Relaxed crystal structures

Cs2ZnSnO4 (I-4), relaxed in r2SCAN+rVV10:
{"group": "I-4", "cell": {"a": 6.159, "c": 8.078}, "sites": [["Cs", "2b", 0, 0, 0.5], ["Cs", "2d", 0, 0.5, 0.75], ["Zn", "2c", 0, 0.5, 0.25], ["Sn", "2a", 0, 0, 0], ["O", "8g", 0.109, 0.2462, 0.1293]]}

Cs2SnO2S (Cmcm), relaxed in r2SCAN+rVV10:
{"group": "Cmcm", "cell": {"a": 11.261, "b": 8.765, "c": 5.903}, "sites": [["Cs", "8g", 0.1743, 0.1656, 0.25], ["Sn", "4c", 0, 0.5643, 0.25], ["O", "8e", 0.3816, 0, 0], ["S", "4c", 0, 0.8361, 0.25]]}

Cs2SnOSe2 (C2/m), relaxed in r2SCAN+rVV10:
{"group": "C2/m", "cell": {"a": 15.334, "b": 7.154, "c": 10.48, "beta": 132.48}, "sites": [["Cs", "4i", 0.0575, 0, 0.2869], ["Cs", "4i", 0.3116, 0, 0.194], ["Sn", "4i", 0.3815, 0, 0.8193], ["O", "4g", 0, 0.3064, 0], ["Se", "4i", 0.1939, 0, 0.753], ["Se", "4i", 0.3789, 0, 0.582]]}

K2SnO3 (Cmc21), relaxed in r2SCAN+rVV10:
{"group": "Cmc2_1", "cell": {"a": 10.284, "b": 7.012, "c": 5.721}, "sites": [["K", "8b", 0.1612, 0.6383, 0.25], ["Sn", "4a", 0, 0.091, 0.2756], ["O", "4a", 0, 0.3592, 0.3502], ["O", "8b", 0.13, 0.0251, 1.0133]]}

RbNaSn2O3 (R32), relaxed in r2SCAN:
{"group": "R32", "cell": {"a": 5.795, "c": 15.047}, "sites": [["Na", "3a", 0, 0, 0], ["Rb", "3b", 0, 0, 0.5], ["Sn", "6c", 0, 0, 0.2639], ["O", "9d", 0.3968, 0, 0]]}

Cs2SnO3 (Cmc21), relaxed in r2SCAN+rVV10:
{"group": "Cmc2_1", "cell": {"a": 13.405, "b": 7.352, "c": 6.053}, "sites": [["Cs", "8b", 0.1634, 0.6753, 0.2], ["Sn", "4a", 0, 0.1553, 0.221], ["O", "4a", 0, 0.0697, 0.5366], ["O", "8b", 0.1248, 0.2817, 0.1862]]}
